Relaxed point defects in ZrNbO4F (P2221)

Each is one defect in a periodic cell, named by the atoms that it adds and removes. Nearby atoms may have rearranged, and its site needn't be the most stable one. Unless it was free, the lattice is the bulk crystal's, which may come from another functional.

F in place of one Nb atom (F9Nb7O32Zr8, charge -1, atomic moments summing to 0.9 μB), loosely relaxed in r2SCAN+rVV10:
56
Lattice="0 6.2074 -7.216 0 6.2074 7.216 8.2639 6.2074 0" pbc="T T T"
O 1.237 6.1 -5.919
Zr 4.149 8.933 -5.5
F 2.049 8.781 -5.404
O 7.733 13.363 -5.4
O 0.092 4.277 -4.089
O 4.254 10.514 -4.054
Nb 0.443 6.242 -3.822
O 2.265 6.3 -3.601
Nb 4.574 12.398 -3.406
O 6.373 12.388 -3.442
O 4.25 8.144 -3.339
O 0.139 8.133 -3.237
F 2.076 9.655 -2
Zr 4.161 9.706 -2.029
F 2.136 3.334 -1.852
Zr 0.053 3.415 -1.913
O 0.213 5.532 -1.946
Zr 0.013 9.616 -1.854
F 6.268 9.755 -1.94
O 4.175 5.59 -1.806
O 4.159 11.679 -1.716
O 8.184 8.066 -0.548
O 8.077 14.374 -0.457
O 4.509 8.301 -0.403
O 2.044 6.698 -0.156
O 4.697 14.777 -0.226
Nb 7.986 12.416 -0.124
O 5.953 6.107 -0.029
Nb 3.75 6.192 0.044
Nb 7.75 6.22 0.009
O 6.263 12.141 -0.015
O 3.751 9.496 0.056
O 0.23 4.245 0.236
O 8.031 16.649 0.261
O 3.559 4.367 0.469
F 2.233 11.285 0.951
Zr 0.006 2.936 1.738
O 0.078 6.878 1.732
Zr 0.007 9.008 1.709
F 6.166 9.335 1.726
O 4.14 13.072 1.658
O 4.209 6.919 1.856
F 2.066 8.83 1.991
F 6.241 15.158 1.981
Zr 4.152 8.95 2.053
O 0.109 4.311 3.18
O 4.122 10.502 3.259
Nb 4.537 12.448 3.425
O 6.349 12.406 3.511
O 2.245 6.246 3.605
Nb 0.457 6.25 3.59
O 0.07 8.151 3.916
O 4.264 8.181 4.061
F 6.257 9.891 5.099
O 0.145 5.58 5.437
Zr 4.2 9.691 5.453

O in place of one Zr atom (F8Nb8O33Zr7, charge -2), loosely relaxed in r2SCAN+rVV10:
56
Lattice="0 6.2074 -7.216 0 6.2074 7.216 8.2639 6.2074 0" pbc="T T T"
O 0.101 6.735 -5.417
Zr 3.991 9.015 -5.405
F 2.099 8.771 -5.305
O 4.116 10.489 -3.973
O 0.088 4.316 -3.922
O 6.317 12.414 -3.681
Nb 0.425 6.357 -3.591
Nb 4.538 12.412 -3.61
O 2.227 6.244 -3.495
O 4.275 8.125 -3.19
O 0.07 8.112 -2.891
F 2.067 3.475 -1.852
Zr 8.252 9.647 -1.939
O 4.258 5.5 -1.794
Zr 4.129 9.594 -1.805
F 2.064 9.704 -1.759
F 6.188 9.752 -1.79
O 4.269 11.712 -1.779
O 8.194 11.73 -1.743
Zr 8.249 15.726 -1.552
O 8.116 7.979 -0.837
O 4.136 8.131 -0.414
O 4.134 14.327 -0.398
O 1.954 6.336 -0.17
O 1.939 12.447 -0.158
O 7.979 14.316 -0.18
Nb 3.733 6.219 -0.015
Nb 7.857 6.308 0.037
Nb 3.717 12.4 -0.009
O 6.057 6.161 0.133
O 6.084 12.235 0.149
Nb 7.874 12.328 0.143
O 0.339 4.213 0.37
O 3.948 4.266 0.373
O 0.017 10.493 0.405
O 3.956 10.466 0.387
O 7.804 10.555 1.62
F 6.082 8.72 1.716
O 0.205 6.916 1.839
O 3.934 6.865 1.837
F 2.05 8.947 1.824
Zr 4.189 9.003 1.805
O 4.084 13.077 1.804
Zr 8.235 15.253 1.835
F 6.152 15.161 1.855
O 0.389 4.493 2.71
O 4.18 10.476 3.226
O 6.354 12.367 3.497
Nb 4.554 12.399 3.591
Nb 0.406 6.297 3.729
O 8.226 14.411 3.837
O 2.187 6.308 3.913
O 4.236 8.135 4.023
Zr 4.133 9.591 5.422
F 6.184 9.668 5.45
O 8.122 11.557 5.351

O in place of one Zr atom (F8Nb8O33Zr7, charge -4), loosely relaxed in r2SCAN+rVV10:
56
Lattice="0 6.2074 -7.216 0 6.2074 7.216 8.2639 6.2074 0" pbc="T T T"
O 0.052 6.856 -5.458
Zr 4.034 9.006 -5.452
F 2.126 8.899 -5.316
O 0.092 4.277 -4.032
O 4.282 10.471 -4.029
O 2.355 6.037 -3.774
Nb 0.553 6.343 -3.712
Nb 4.567 12.407 -3.668
O 6.34 12.514 -3.707
O 4.125 8.123 -3.242
O 0.561 7.998 -2.856
F 6.176 9.722 -1.977
O 8.182 11.814 -1.956
Zr 0.024 3.483 -1.949
F 2.127 3.54 -1.929
Zr 4.114 9.6 -1.864
O 4.215 5.482 -1.838
F 2.099 9.87 -1.762
O 4.184 11.74 -1.846
Zr 8.221 15.78 -1.734
F 6.121 15.658 -1.213
O 8.084 7.993 -0.86
O 4.073 8.113 -0.513
O 3.939 14.342 -0.433
O 8.223 14.301 -0.27
O 1.975 6.185 -0.119
Nb 3.766 6.205 -0.041
O 6.018 6.178 0.048
Nb 7.833 6.344 0.003
O 8.259 10.409 0.036
O 6.056 12.338 -0.026
Nb 7.878 12.25 -0.036
O 1.964 12.404 -0.032
Nb 3.746 12.397 -0.036
O 4.026 10.454 0.334
O 4.028 4.271 0.371
O 8.218 16.702 0.377
F 6.144 8.809 1.444
F 2.125 8.897 1.746
Zr 0.023 8.984 1.725
O 4.229 13.101 1.744
O 0.04 6.744 1.772
O 4.056 6.912 1.777
Zr 4.273 9.028 1.763
F 6.195 15.09 1.815
O 4.342 10.464 3.183
O 8.254 10.419 3.276
O 2.233 6.089 3.576
Nb 0.429 6.199 3.629
Nb 4.562 12.415 3.565
O 6.35 12.555 3.616
O 0.193 8.142 3.823
O 7.032 9.939 3.864
O 4.225 8.13 4
O 0.012 5.51 5.417
Zr 4.195 9.584 5.394

O in place of one Zr atom (F8Nb8O33Zr7, charge -1, atomic moments summing to 0.9 μB), loosely relaxed in r2SCAN+rVV10:
56
Lattice="0 6.2074 -7.216 0 6.2074 7.216 8.2639 6.2074 0" pbc="T T T"
O 0.089 6.792 -5.398
Zr 4.045 9.029 -5.42
F 2.15 8.823 -5.227
O 4.214 10.497 -3.982
O 0.043 4.321 -3.941
Nb 0.427 6.341 -3.597
Nb 4.563 12.424 -3.626
O 6.347 12.481 -3.619
O 2.221 6.2 -3.537
O 4.239 8.128 -3.192
O 0.133 8.026 -2.725
Zr 0.001 3.397 -1.94
F 2.07 3.481 -1.797
O 4.234 5.516 -1.799
Zr 4.135 9.612 -1.824
F 2.065 9.758 -1.781
F 6.197 9.752 -1.832
O 4.233 11.745 -1.798
O 8.243 11.637 -1.706
Zr -0.001 9.606 -1.573
O 8.081 8.039 -0.775
O 4.12 8.141 -0.431
O 4.192 14.348 -0.389
O 1.907 6.374 -0.162
O 1.923 12.53 -0.186
O 7.824 14.452 -0.146
Nb 3.702 6.24 -0.029
Nb 3.697 12.421 -0.022
Nb 7.844 12.528 -0.027
O 6.068 6.151 0.124
Nb 7.859 6.332 0.051
O 6.094 12.234 0.128
O 3.934 4.292 0.371
O 0.085 10.535 0.388
O 3.919 10.491 0.375
O 0.154 4.297 0.594
F 6.067 8.797 1.673
O 8.221 9.797 1.741
O 0.108 6.85 1.785
O 3.99 6.879 1.811
F 2.033 8.894 1.77
Zr 4.168 9.026 1.795
O 4.091 13.087 1.791
Zr 8.246 15.29 1.839
F 6.186 15.157 1.929
O 0.094 4.269 2.89
O 4.195 10.487 3.222
O 6.354 12.425 3.512
Nb 0.382 6.288 3.647
Nb 4.548 12.416 3.586
O 2.158 6.151 3.722
O 0.141 8.19 3.833
O 4.156 8.132 4.015
O 8.134 11.623 5.322
Zr 4.144 9.599 5.416
F 6.203 9.704 5.362

O in place of one Zr atom (F8Nb8O33Zr7, charge -3, atomic moments summing to 0.9 μB), loosely relaxed in r2SCAN+rVV10:
56
Lattice="0 6.2074 -7.216 0 6.2074 7.216 8.2639 6.2074 0" pbc="T T T"
O 0.029 6.864 -5.521
F 2.104 8.916 -5.391
Zr 4.022 9.026 -5.396
O 0.126 4.378 -4.032
O 4.147 10.537 -3.993
O 2.32 6.12 -3.786
Nb 0.515 6.327 -3.738
O 6.331 12.486 -3.681
Nb 4.555 12.445 -3.596
O 4.117 8.174 -3.253
O 0.467 8.018 -2.877
Zr 0 3.536 -2.002
F 2.096 3.45 -2.046
F 6.17 9.685 -1.89
O 8.251 11.838 -1.855
O 4.071 5.456 -1.83
Zr 4.112 9.61 -1.83
O 4.268 11.749 -1.779
F 2.082 9.813 -1.722
Zr 8.26 15.629 -1.611
F 6.164 15.722 -1.529
O 0.12 1.456 -1.319
O 4.016 8.066 -0.519
O 4.005 14.302 -0.44
O 8.15 14.215 -0.19
O 6.072 6.223 -0.051
O 1.969 6.093 0.012
Nb 3.762 6.187 0.001
Nb 7.891 6.249 -0.046
O 8.251 10.202 0.002
O 2.01 12.338 0.019
Nb 3.789 12.369 0.04
Nb 7.973 12.079 0.162
O 6.163 12.198 0.165
O 4.026 10.409 0.316
O 4.109 4.246 0.354
O 8.217 16.693 0.374
F 6.115 8.75 1.378
Zr 0.003 8.955 1.719
F 6.161 15.191 1.727
O 4.039 6.881 1.818
F 2.11 8.946 1.798
Zr 4.266 9.014 1.78
O 4.272 13.127 1.787
O 0.165 6.793 1.91
O 8.064 10.862 2.852
O 4.422 10.52 3.125
O 7.477 9.867 3.485
Nb 4.533 12.428 3.624
O 8.018 14.572 3.672
O 6.308 12.577 3.834
O 2.145 6.425 3.889
Nb 0.336 6.506 3.933
O 4.286 8.193 3.963
Zr 4.144 9.569 5.436
O 8.219 11.443 5.366

O in place of one Nb atom (F8Nb7O33Zr8, charge +1), loosely relaxed in r2SCAN+rVV10:
56
Lattice="0 6.2074 -7.216 0 6.2074 7.216 8.2639 6.2074 0" pbc="T T T"
O 8.09 13.044 -5.48
F 2.059 8.787 -5.409
Zr 4.115 8.954 -5.11
O 0.018 4.247 -3.997
O 2.243 6.151 -3.993
O 4.298 10.479 -3.776
Nb 0.465 6.161 -3.696
Nb 4.506 12.415 -3.486
O 6.288 12.476 -3.378
O 0.162 8.087 -3.261
O 4.077 8.108 -3.11
Zr 0.025 3.37 -1.864
Zr 0.025 9.541 -1.855
F 2.105 3.299 -1.812
O 0.327 5.488 -1.844
O 3.868 5.478 -1.834
F 2.073 9.569 -1.84
Zr 4.13 9.731 -1.753
F 6.208 9.68 -1.785
O 3.745 11.794 -1.759
O 8.247 8.038 -0.46
O 6.165 12.408 -0.458
O 8.233 14.39 -0.375
O 5.918 6.114 -0.257
O 4.075 8.24 -0.262
Nb 7.692 6.167 -0.089
Nb 3.711 6.328 -0.054
Nb 7.875 12.401 -0.093
O 4.209 15.524 -0.031
O 1.944 6.324 0.138
O 3.537 12.043 0.174
O 3.87 10.417 0.278
O 8.178 10.423 0.311
O 2.382 12.266 0.427
O 8.156 16.743 0.418
O 3.93 4.328 0.736
F 6.17 8.912 1.742
Zr 8.255 8.996 1.734
O 4.271 6.793 1.807
F 2.046 8.886 1.828
Zr 4.109 8.922 1.839
O 7.999 13.067 1.79
O 4.586 13.226 1.786
Zr 8.217 15.189 1.78
F 6.185 15.353 1.957
O 4.305 10.493 3.144
O 8.245 10.445 3.159
O 2.171 6.12 3.374
Nb 0.387 6.164 3.549
Nb 4.587 12.47 3.512
O 0.132 8.109 3.945
O 4.028 8.156 3.884
O 6.335 12.415 3.899
Zr 4.139 9.692 5.115
F 6.205 9.629 5.251
O 0.243 5.479 5.435

O in place of one Nb atom (F8Nb7O33Zr8, charge -1), loosely relaxed in r2SCAN+rVV10:
56
Lattice="0 6.2074 -7.216 0 6.2074 7.216 8.2639 6.2074 0" pbc="T T T"
Zr 4.168 8.989 -5.605
O 0.067 6.856 -5.447
F 2.101 8.733 -5.388
O 4.215 10.457 -4.084
O 0.127 4.219 -3.987
O 6.343 12.401 -3.705
O 2.209 6.133 -3.635
Nb 0.424 6.168 -3.606
Nb 4.551 12.327 -3.496
O 0.128 8.09 -3.165
O 4.218 8.07 -3.204
Zr 4.16 9.579 -1.953
F 2.117 3.358 -1.869
O 4.249 5.533 -1.858
F 6.254 9.556 -1.861
Zr 0.043 3.344 -1.829
O 4.363 11.565 -1.755
O 8.158 11.66 -1.827
F 2.063 9.695 -1.75
Zr 8.254 15.717 -1.748
O 1.936 6.633 -0.396
O 8.129 8.027 -0.449
O 7.896 14.33 -0.332
O 4.672 14.819 -0.324
O 4.156 8.523 -0.191
O 2.041 12.697 -0.157
Nb 3.662 6.245 -0.069
Nb 7.723 6.149 0.024
Nb 7.921 12.329 0.035
O 5.94 6.146 0.084
O 3.062 11.999 0.191
O 0.293 4.169 0.305
O 6.259 11.926 0.386
O 8.196 16.675 0.436
O 3.5 4.469 0.479
O 2.788 10.86 0.757
O 4.166 13.177 1.717
Zr 0.074 2.803 1.758
O 0.281 6.839 1.785
O 4.011 6.856 1.814
Zr 0.004 8.95 1.842
F 6.256 8.945 1.758
F 2.077 8.849 1.905
Zr 4.151 8.899 1.875
F 6.235 15.163 1.995
O 4.245 10.495 3.089
O 0.163 4.24 3.155
Nb 4.605 12.417 3.402
O 6.412 12.419 3.468
Nb 0.446 6.15 3.639
O 2.231 6.165 3.822
O 4.245 8.146 3.936
O 0.078 8.087 3.974
F 6.281 9.809 5.058
Zr 4.201 9.636 5.34
O 8.231 11.663 5.456

Zr in place of one F atom (F7Nb8O32Zr9, charge -1), loosely relaxed in r2SCAN+rVV10:
56
Lattice="0 6.2074 -7.216 0 6.2074 7.216 8.2639 6.2074 0" pbc="T T T"
O 8.092 13.071 -5.479
Zr 2.066 6.816 -5.412
Zr 4.091 9.059 -5.423
O 4.194 10.509 -4.038
O 8.211 10.482 -3.995
Nb 0.164 6.23 -3.572
Nb 4.491 12.415 -3.605
O 6.309 12.405 -3.491
O 2.178 6.251 -3.428
O 8.148 14.415 -3.258
O 4.241 8.159 -3.171
O 4.028 11.669 -1.864
Zr 0.003 3.39 -1.824
F 2.074 3.419 -1.8
O 4.119 5.464 -1.755
Zr 0 9.592 -1.816
F 2.058 9.631 -1.808
Zr 4.129 9.598 -1.784
F 6.198 9.732 -1.805
O 0.106 5.462 -1.745
O 4.002 8.162 -0.379
O 8.154 8.157 -0.44
O 4.251 14.414 -0.351
O 8.176 14.377 -0.39
O 1.955 12.458 -0.18
O 5.988 6.201 -0.118
Nb 7.779 6.238 -0.094
O 6.088 12.403 -0.116
Nb 3.667 6.229 0.007
O 1.876 6.309 0.038
Nb 3.97 12.437 -0.037
Nb 7.906 12.415 -0.002
O 3.842 4.305 0.439
O 4.185 10.482 0.387
O 8.202 10.507 0.426
O 8.178 16.739 0.416
Zr 0.043 2.852 1.813
O 4.178 6.91 1.788
F 6.19 8.832 1.784
F 2.066 8.971 1.803
Zr 4.159 9.05 1.809
O 8.218 13.117 1.821
F 6.207 15.039 1.821
Zr 8.238 15.257 1.8
O 4.304 13.069 1.871
O 0.289 4.307 3.166
O 4.218 10.531 3.193
Nb 0.464 6.229 3.602
O 2.255 6.31 3.573
Nb 4.616 12.446 3.702
O 6.407 12.411 3.729
O 0.131 8.163 3.984
O 4.222 8.17 3.997
O 0.013 5.464 5.364
Zr 4.132 9.592 5.424
F 6.198 9.772 5.412

Zr in place of one O atom (F8Nb8O31Zr9, charge +2), loosely relaxed in r2SCAN+rVV10:
56
Lattice="0 6.2074 -7.216 0 6.2074 7.216 8.2639 6.2074 0" pbc="T T T"
Zr 4.185 8.928 -5.279
O 8.226 13.356 -5.33
F 2.102 9.165 -5.229
O 8.111 10.399 -3.979
O 2.248 6.043 -3.853
O 4.46 10.437 -3.915
Nb 0.446 6.066 -3.751
Nb 4.326 12.406 -3.634
O 6.282 12.633 -3.646
O 4.189 8.039 -3.266
F 2.087 9.516 -2.039
F 2.079 3.427 -1.923
O 0.255 5.397 -1.899
Zr 4.168 9.58 -1.871
Zr 8.262 9.559 -1.925
O 3.809 11.644 -1.864
O 3.978 5.524 -1.778
F 6.218 9.547 -1.83
Zr 0.121 9.7 -1.563
O 6.101 12.795 -0.535
O 0.154 1.964 -0.432
O 3.955 8.19 -0.383
Nb 7.886 12.601 -0.323
O 0.311 8.264 -0.161
Nb 3.731 12.48 -0.073
O 3.739 14.463 -0.059
Nb 7.876 6.261 0.049
O 6.09 6.376 -0.015
O 1.922 6.131 0.08
Nb 3.697 6.234 0.054
O 7.957 10.594 0.205
O 1.985 12.294 0.226
O 4.362 10.575 0.277
O 4.165 4.358 0.524
O 8.092 16.765 0.487
Zr 0.132 2.993 1.474
Zr 4.093 9.165 1.587
F 6.242 8.844 1.67
O 8.018 12.93 1.707
F 6.215 15.053 1.701
O 4.417 12.939 1.769
Zr 8.259 15.092 1.842
O 3.978 7.092 1.882
F 2.08 9.225 1.901
O 2.086 5.894 3.342
O 7.971 10.054 3.415
O 4.612 10.177 3.379
Nb 0.275 6.062 3.496
Nb 4.562 12.286 3.602
O 6.344 12.354 3.797
O 0.218 8.01 3.871
Zr 6.323 8.467 3.871
O 4.333 7.923 4.61
O 0.13 5.577 5.458
Zr 4.057 9.658 5.73
F 6.202 9.678 5.747

Zr in place of one O atom (F8Nb8O31Zr9, charge -2), loosely relaxed in r2SCAN+rVV10:
56
Lattice="0 6.2074 -7.216 0 6.2074 7.216 8.2639 6.2074 0" pbc="T T T"
Nb 8.254 12.309 -6.861
Zr 4.188 9.1 -5.489
F 2.17 8.849 -5.405
O 4.021 10.396 -3.978
O 2.229 6.224 -3.902
Nb 0.421 6.103 -3.839
O 0.23 4.044 -3.694
Nb 4.187 12.358 -3.598
O 6.25 12.207 -3.523
O 8.261 14.315 -3.473
O 4.319 8.081 -3.092
Zr 0.001 9.641 -1.971
O 4.101 5.515 -1.875
F 2.088 9.51 -1.857
Zr 4.154 9.57 -1.772
O 4.088 11.667 -1.755
O 8.235 11.726 -1.831
F 2.097 3.447 -1.742
Zr 0.017 3.435 -1.607
F 6.2 9.734 -1.636
O 7.93 14.242 -0.794
O 4.129 14.349 -0.479
O 4.244 8.149 -0.335
O 1.88 6.391 -0.177
O 0.051 1.925 -0.132
Nb 3.658 6.252 -0.113
Nb 7.845 12.504 -0.057
Nb 3.865 12.411 0.023
O 6.194 6.04 0.129
O 6.035 12.307 0.056
O 0.176 10.238 0.163
O 2.021 12.449 0.198
O 3.978 4.304 0.329
O 0.045 4.361 0.406
O 3.988 10.475 0.418
O 3.915 6.827 1.733
Zr 0.145 2.806 1.796
Zr 4.089 9.008 1.8
Zr 0.037 9.25 1.848
F 6.247 9.153 1.808
O 4.302 13.258 1.781
O 8.252 13.351 1.784
F 6.228 15.419 1.817
Zr 6.19 6.934 1.937
F 2.056 8.908 1.866
O 0.131 4.322 3.231
O 4.176 10.483 3.21
O 6.339 12.321 3.514
Nb 4.539 12.409 3.542
Nb 0.271 6.297 3.695
O 2.131 6.327 3.675
O 4.228 8.156 3.932
O 8.141 14.226 4.378
Zr 4.15 9.606 5.337
F 6.189 9.81 5.279
O 0.064 5.505 5.467

Zr in place of one O atom (F8Nb8O31Zr9, charge +3, atomic moments summing to 0.9 μB), loosely relaxed in r2SCAN+rVV10:
56
Lattice="0 6.2074 -7.216 0 6.2074 7.216 8.2639 6.2074 0" pbc="T T T"
Zr 4.196 8.929 -5.408
F 2.136 9.21 -5.343
O 8.035 13.614 -4.994
O 0.053 4.13 -3.951
O 4.277 10.441 -3.979
Nb 0.554 6.023 -3.759
O 2.324 6.272 -3.815
O 6.094 12.382 -3.656
Zr 6.506 14.253 -3.439
O 4.262 8.09 -3.297
F 2.101 3.355 -1.983
F 2.1 9.601 -1.99
O 0.377 5.386 -1.89
Zr 4.176 9.576 -1.863
F 6.225 9.619 -1.909
Zr 0.006 3.359 -1.845
O 4.067 5.516 -1.784
O 3.743 11.736 -1.83
Zr 0.15 9.778 -1.481
O 6.17 12.851 -0.635
O 3.941 8.149 -0.459
Nb 7.929 12.615 -0.35
O 0.247 2.018 -0.286
O 0.387 8.247 -0.172
O 3.747 14.381 -0.247
Nb 3.661 12.438 0.02
Nb 3.764 6.221 0.056
O 6.109 6.401 0.15
O 1.996 6.046 0.16
Nb 7.894 6.309 0.25
O 4.345 10.533 0.213
O 7.855 10.624 0.169
O 4.253 4.273 0.398
O 1.936 12.253 0.478
O 8.036 16.689 0.467
Zr 0.147 3.136 1.508
Zr 4.061 9.183 1.615
O 8.025 12.925 1.726
O 4.455 12.994 1.736
F 6.181 8.999 1.827
F 6.218 15.097 1.791
Zr 8.257 15.085 1.827
O 4.065 7.104 1.857
F 2.064 9.067 1.859
O 4.247 10.388 3.232
O 2.037 5.942 3.328
O 8.062 9.969 3.52
Nb 0.154 6.12 3.591
Nb 4.043 6.102 3.56
Nb 4.54 12.349 3.612
O 6.353 12.22 3.759
O 0.105 7.987 3.952
O 4.455 8.031 4.277
O 0.133 5.651 5.546
F 6.263 9.467 5.495
Zr 4.078 9.637 5.585

Zr in place of one O atom (F8Nb8O31Zr9, charge -1, atomic moments summing to 0.8 μB), loosely relaxed in r2SCAN+rVV10:
56
Lattice="0 6.2074 -7.216 0 6.2074 7.216 8.2639 6.2074 0" pbc="T T T"
Nb 0.009 6.155 -6.914
Zr 4.171 9.111 -5.498
F 2.153 8.845 -5.409
O 4.005 10.406 -3.988
O 2.221 6.244 -3.911
O 0.269 4.077 -3.758
Nb 0.423 6.15 -3.79
Nb 4.157 12.353 -3.573
O 6.234 12.134 -3.542
O 0.036 8.135 -3.431
O 4.316 8.078 -3.066
O 4.07 5.508 -1.883
Zr 0.006 9.646 -1.927
F 2.1 3.427 -1.782
F 2.091 9.526 -1.844
Zr 4.155 9.568 -1.752
O 8.231 11.748 -1.842
Zr 0.018 3.443 -1.656
O 4.067 11.672 -1.745
F 6.202 9.743 -1.637
O 7.921 14.269 -0.729
O 4.132 14.345 -0.486
O 4.234 8.15 -0.315
O 0.087 1.945 -0.173
Nb 3.642 6.246 -0.118
O 1.867 6.383 -0.148
Nb 3.873 12.429 0.035
Nb 7.835 12.496 -0.048
O 6.203 6.021 0.086
O 6.028 12.305 0.063
O 0.236 10.268 0.226
O 2.034 12.451 0.204
O 3.971 4.301 0.317
O 0.022 4.358 0.391
O 4 10.476 0.426
O 3.982 6.832 1.732
Zr 0.139 2.832 1.793
Zr 4.055 9.03 1.798
F 6.23 9.039 1.811
Zr 0.016 9.19 1.847
O 4.295 13.267 1.793
O 8.249 13.311 1.786
F 6.215 15.424 1.813
Zr 6.224 6.832 1.912
F 2.053 8.859 1.884
O 0.114 4.333 3.233
O 4.17 10.485 3.2
O 6.335 12.321 3.529
Nb 4.54 12.427 3.554
Nb 0.262 6.292 3.698
O 2.132 6.345 3.687
O 4.297 8.146 3.911
O 8.109 14.257 4.303
Zr 4.156 9.605 5.327
F 6.194 9.828 5.295
O 0.059 5.523 5.475

Nb in place of one F atom (F7Nb9O32Zr8, charge +2, atomic moments summing to 1.8 μB), loosely relaxed in r2SCAN+rVV10:
56
Lattice="0 6.2074 -7.216 0 6.2074 7.216 8.2639 6.2074 0" pbc="T T T"
Zr 4.144 9.117 -5.484
Nb 2.063 6.914 -5.417
O 8.226 13.089 -5.45
O 4.064 10.489 -4.052
O 8.2 10.504 -4.017
Nb 4.381 12.426 -3.675
O 2.007 6.219 -3.613
O 6.232 12.381 -3.63
Nb 8.218 12.39 -3.518
O 4.274 8.09 -3.202
O 8.131 14.368 -3.2
Zr 4.13 9.543 -1.856
O 4.198 11.66 -1.871
Zr 0.001 3.345 -1.757
F 2.068 3.482 -1.832
O 4.136 5.524 -1.842
Zr 0 9.605 -1.787
F 2.063 9.681 -1.777
F 6.197 9.704 -1.794
O 8.194 11.67 -1.738
O 8.138 8.101 -0.399
O 4.028 8.186 -0.381
O 4.258 14.373 -0.4
O 8.178 14.38 -0.348
O 1.863 6.316 -0.161
Nb 3.653 6.255 -0.08
Nb 4.187 12.385 -0.095
O 5.903 6.2 -0.011
Nb 7.673 6.197 -0.039
O 2.131 12.425 -0.002
O 6.166 12.397 0.015
Nb 8.021 12.438 0.06
O 3.851 4.308 0.343
O 0.067 4.293 0.445
O 4.202 10.519 0.439
O 8.113 16.745 0.437
O 0.147 6.903 1.85
O 3.999 6.894 1.753
F 6.193 8.788 1.779
F 2.065 9.043 1.807
Zr 4.141 9.03 1.8
O 4.163 13.087 1.839
F 6.201 14.989 1.838
Zr 8.252 15.244 1.816
Zr 8.251 9.12 1.866
O 4.271 10.522 3.19
O 0.283 4.299 3.266
Nb 4.724 12.395 3.637
O 6.494 12.382 3.59
Nb 0.482 6.251 3.679
O 2.271 6.309 3.755
O 0.094 8.17 4.003
O 4.22 8.159 3.962
O 0 5.523 5.446
Zr 4.13 9.604 5.39
F 6.197 9.816 5.415

Nb in place of one F atom (F7Nb9O32Zr8, charge -2, atomic moments summing to 1.7 μB), loosely relaxed in r2SCAN+rVV10:
56
Lattice="0 6.2074 -7.216 0 6.2074 7.216 8.2639 6.2074 0" pbc="T T T"
O 8.091 13.089 -5.53
Nb 2.064 6.89 -5.419
Zr 4.061 9.039 -5.411
O 0.015 4.285 -3.956
O 4.121 10.521 -4.012
Nb 0.245 6.318 -3.617
Nb 4.515 12.415 -3.62
O 6.327 12.378 -3.576
O 2.221 6.336 -3.443
O 8.008 14.501 -3.291
O 4.372 8.19 -3.148
Zr 0 3.452 -1.864
F 2.055 9.598 -1.853
O 4.063 11.731 -1.859
F 2.075 3.389 -1.778
O 0.074 5.544 -1.761
O 4.075 5.465 -1.76
Zr 4.13 9.651 -1.773
F 6.197 9.845 -1.817
Zr 8.25 15.787 -1.795
O 8.015 8.158 -0.532
O 4.035 8.152 -0.417
O 8.136 14.375 -0.396
O 4.385 14.485 -0.324
O 1.915 12.536 -0.179
O 5.959 6.139 -0.1
Nb 7.747 6.259 -0.125
Nb 3.648 6.239 0.017
O 1.859 6.36 0.028
O 6.07 12.371 -0.047
Nb 7.883 12.397 0.009
Nb 3.889 12.518 -0.009
O 4.117 10.48 0.333
O 8.262 10.491 0.361
O 8.185 16.741 0.4
O 3.766 4.342 0.495
F 6.191 8.912 1.723
Zr 0.073 2.839 1.803
O 4.154 6.958 1.791
F 2.067 8.98 1.796
Zr 4.16 9.1 1.787
O 8.232 13.15 1.813
Zr 8.236 15.295 1.815
O 4.302 13.066 1.902
F 6.206 15.112 1.862
O 0.386 4.36 3.078
O 4.208 10.531 3.207
Nb 0.485 6.244 3.595
O 2.271 6.386 3.601
O 6.428 12.358 3.719
Nb 4.638 12.472 3.724
O 0.092 8.17 3.978
O 4.275 8.172 4.017
O 0.05 5.454 5.36
Zr 4.146 9.59 5.416
F 6.199 9.868 5.418

Nb in place of one F atom (F7Nb9O32Zr8, charge -4), loosely relaxed in r2SCAN+rVV10:
56
Lattice="0 6.2074 -7.216 0 6.2074 7.216 8.2639 6.2074 0" pbc="T T T"
O 8.036 13.142 -5.582
Nb 2.029 6.951 -5.447
Zr 4.018 9.066 -5.207
O 0.023 4.372 -3.994
O 4.171 10.506 -3.844
Nb 0.227 6.407 -3.649
O 2.195 6.351 -3.462
O 6.286 12.474 -3.434
Nb 4.462 12.578 -3.383
O 8.015 14.624 -3.236
O 4.339 8.081 -3.124
Zr 0.016 3.498 -1.987
F 2.087 3.279 -1.859
F 6.222 9.908 -1.865
O 0.098 5.612 -1.777
F 2.07 9.409 -1.765
Zr 4.18 9.574 -1.76
O 3.868 11.558 -1.817
O 4.074 5.275 -1.725
Zr 0.025 9.512 -1.595
O 7.863 7.987 -0.948
O 4.15 8.093 -0.352
Nb 7.718 6.275 -0.151
O 2.006 12.708 -0.216
Nb 4.012 12.65 -0.197
O 8.075 14.339 -0.245
O 5.941 5.994 -0.052
O 6.126 12.349 -0.12
O 4.38 14.67 -0.087
O 1.853 6.406 -0.026
Nb 3.652 6.138 0.082
Nb 7.957 12.231 0.065
O 0.023 4.09 0.234
O 4.122 10.52 0.275
O 0.002 10.554 0.4
O 3.52 4.399 0.786
F 6.272 9.012 1.635
Zr 4.206 9.05 1.641
F 2.068 8.955 1.729
O 8.221 13.094 1.833
Zr 8.233 15.253 1.799
O 4.089 6.899 1.851
O 4.247 13.111 1.85
F 6.197 15.187 1.913
Zr 0.187 2.861 1.981
O 0.695 4.535 2.907
O 4.054 10.644 2.951
Nb 0.477 6.292 3.671
O 4.474 8.419 3.701
Nb 4.535 12.341 3.685
O 6.358 12.25 3.706
O 2.242 6.651 3.823
O 0.017 8.262 3.791
O 0.041 5.344 5.346
Zr 4.176 9.37 5.382
F 6.209 9.75 5.507
